Relaxed structures: Fm-3m Pt(111) on Pnma Ca2Si(001)

11 cells of Pt(111) on 2 of Ca2Si(001), with [2-31] along [100]; the film is strained by +4.0% and −4.9% in the plane and +0.5% along its normal. The learned potential PET-MAD placed the film on the substrate, for up to three pairs of terminations. DFT then relaxed up to 6 Å on each side of the interface, with the rest of the substrate held and the rest of the film rigid, and the same atoms of each slab alone.

The interface (Ca40Pt66Si20), relaxed in r2SCAN+rVV10:
126
Lattice="0 7.5898 0 -9.618 0 0 0 0 48" pbc="T T F"
Ca -6.012 3.542 6.946
Ca -1.203 3.542 6.946
Si -8.418 1.941 7.575
Si -3.609 1.941 7.575
Ca -8.424 6.577 7.591
Ca -3.615 6.577 7.591
Ca -6.013 1.074 9.064
Ca -1.204 1.074 9.064
Si -6.019 5.679 9.219
Si -1.21 5.679 9.219
Ca -8.417 3.678 9.968
Ca -3.608 3.678 9.968
Ca -8.412 7.482 11.237
Ca -3.603 7.482 11.237
Si -6.011 1.921 11.91
Si -1.202 1.921 11.91
Ca -6.011 4.967 12.17
Ca -1.202 4.967 12.17
Ca -8.416 2.623 13.522
Ca -3.607 2.623 13.522
Si -8.416 5.669 13.783
Si -3.607 5.669 13.783
Ca -6.011 0.145 14.453
Ca -1.202 0.145 14.453
Ca -6.011 3.94 15.738
Ca -1.202 3.94 15.738
Si -8.416 1.874 16.409
Si -3.607 1.874 16.409
Ca -8.416 6.418 16.669
Ca -3.607 6.418 16.669
Ca -6.011 1.172 18.021
Ca -1.202 1.172 18.021
Si -6.011 5.716 18.282
Si -1.202 5.716 18.282
Ca -8.416 3.65 18.952
Ca -3.607 3.65 18.952
Ca -8.416 7.444 20.238
Ca -3.607 7.444 20.238
Si -6.011 1.921 20.908
Si -1.202 1.921 20.908
Ca -6.011 4.967 21.168
Ca -1.202 4.967 21.168
Ca -8.416 2.623 22.521
Ca -3.607 2.623 22.521
Si -8.416 5.669 22.781
Si -3.607 5.669 22.781
Ca -1.332 0.139 23.527
Ca -5.833 0.171 23.487
Ca -1.244 3.923 24.518
Ca -5.805 3.95 24.676
Si -8.394 1.812 25.21
Si -3.575 1.671 25.316
Ca -8.26 6.495 25.701
Ca -3.602 6.82 27.183
Ca -0.83 1.03 27.292
Ca -6.213 1.456 27.316
Ca -8.576 3.542 27.504
Ca -3.259 3.48 27.594
Si -6.181 5.255 27.879
Si -0.629 5.776 28.15
Pt -7.909 6.722 28.504
Pt -6.608 3.655 29.606
Pt -3.172 0.42 29.677
Pt -8.348 1.638 29.681
Pt -1.347 2.452 29.682
Pt -4.861 5.814 29.71
Pt -2.272 5.141 29.752
Pt -5.8 0.806 29.93
Pt -9.203 4.552 29.94
Pt -0.591 7.354 29.896
Pt -4.061 2.968 30.039
Pt -6.863 2.171 32.047
Pt -8.587 0.085 32.087
Pt -1.624 0.819 32.14
Pt -9.464 2.854 32.077
Pt -2.477 3.542 32.148
Pt -5.138 4.252 32.111
Pt -7.737 4.935 32.09
Pt -3.367 6.308 32.059
Pt -6.014 6.913 32.112
Pt -4.257 1.384 32.2
Pt -0.751 5.652 32.183
Pt -7.089 0.557 34.35
Pt -0.1 1.262 34.373
Pt -2.737 1.957 34.403
Pt -5.361 2.641 34.372
Pt -7.966 3.307 34.363
Pt -0.965 4.007 34.375
Pt -3.598 4.714 34.375
Pt -6.23 5.378 34.362
Pt -8.837 6.09 34.4
Pt -1.856 6.787 34.39
Pt -4.472 7.442 34.404
Pt -2.98 0.344 36.624
Pt -5.603 1.034 36.624
Pt -8.226 1.724 36.624
Pt -1.231 2.414 36.624
Pt -3.854 3.104 36.624
Pt -6.478 3.794 36.624
Pt -9.101 4.484 36.624
Pt -2.106 5.174 36.624
Pt -4.729 5.864 36.624
Pt -7.352 6.554 36.624
Pt -0.357 7.244 36.624
Pt -8.448 0.134 38.876
Pt -1.453 0.824 38.876
Pt -4.076 1.514 38.876
Pt -6.699 2.204 38.876
Pt -9.322 2.894 38.876
Pt -2.327 3.584 38.876
Pt -4.95 4.274 38.876
Pt -7.574 4.964 38.876
Pt -0.579 5.654 38.876
Pt -3.202 6.344 38.876
Pt -5.825 7.034 38.876
Pt -6.913 0.615 41.162
Pt -9.536 1.305 41.162
Pt -2.541 1.995 41.162
Pt -5.164 2.685 41.162
Pt -7.787 3.375 41.162
Pt -0.792 4.065 41.162
Pt -3.415 4.755 41.162
Pt -6.038 5.445 41.162
Pt -8.662 6.135 41.162
Pt -1.667 6.825 41.162
Pt -4.29 7.515 41.162

The strained slab of Fm-3m Pt(111) alone (Pt66), relaxed in r2SCAN+rVV10:
66
Lattice="0 7.5898 0 -9.618 0 0 0 0 25.6" pbc="T T F"
Pt -3.033 0.297 7.183
Pt -5.656 0.985 7.183
Pt -8.279 1.676 7.184
Pt -1.284 2.365 7.184
Pt -3.907 3.056 7.184
Pt -6.531 3.747 7.184
Pt -9.154 4.438 7.184
Pt -2.16 5.128 7.184
Pt -4.782 5.818 7.184
Pt -7.405 6.507 7.184
Pt -0.41 7.197 7.183
Pt -8.487 0.087 9.454
Pt -1.492 0.777 9.454
Pt -4.115 1.467 9.454
Pt -6.738 2.157 9.453
Pt -9.361 2.847 9.453
Pt -2.366 3.537 9.453
Pt -4.989 4.227 9.453
Pt -7.612 4.917 9.453
Pt -0.618 5.607 9.454
Pt -3.241 6.297 9.454
Pt -5.864 6.987 9.454
Pt -6.966 0.571 11.69
Pt -9.589 1.26 11.69
Pt -2.594 1.951 11.69
Pt -5.217 2.64 11.689
Pt -7.84 3.33 11.689
Pt -0.845 4.02 11.689
Pt -3.469 4.71 11.689
Pt -6.092 5.4 11.69
Pt -8.715 6.09 11.689
Pt -1.72 6.78 11.69
Pt -4.343 7.47 11.69
Pt -2.813 0.362 13.928
Pt -5.437 1.052 13.928
Pt -8.06 1.742 13.928
Pt -1.065 2.432 13.928
Pt -3.688 3.122 13.928
Pt -6.311 3.812 13.928
Pt -8.934 4.502 13.928
Pt -1.939 5.192 13.928
Pt -4.562 5.882 13.928
Pt -7.185 6.572 13.928
Pt -0.19 7.262 13.928
Pt -8.281 0.152 16.18
Pt -1.286 0.842 16.18
Pt -3.909 1.532 16.18
Pt -6.533 2.222 16.18
Pt -9.156 2.912 16.18
Pt -2.161 3.602 16.18
Pt -4.784 4.292 16.18
Pt -7.407 4.982 16.18
Pt -0.412 5.672 16.18
Pt -3.035 6.362 16.18
Pt -5.658 7.052 16.18
Pt -6.746 0.633 18.466
Pt -9.369 1.323 18.466
Pt -2.374 2.013 18.466
Pt -4.997 2.703 18.466
Pt -7.621 3.393 18.466
Pt -0.626 4.083 18.466
Pt -3.249 4.773 18.466
Pt -5.872 5.463 18.466
Pt -8.495 6.152 18.466
Pt -1.5 6.843 18.466
Pt -4.123 7.532 18.466
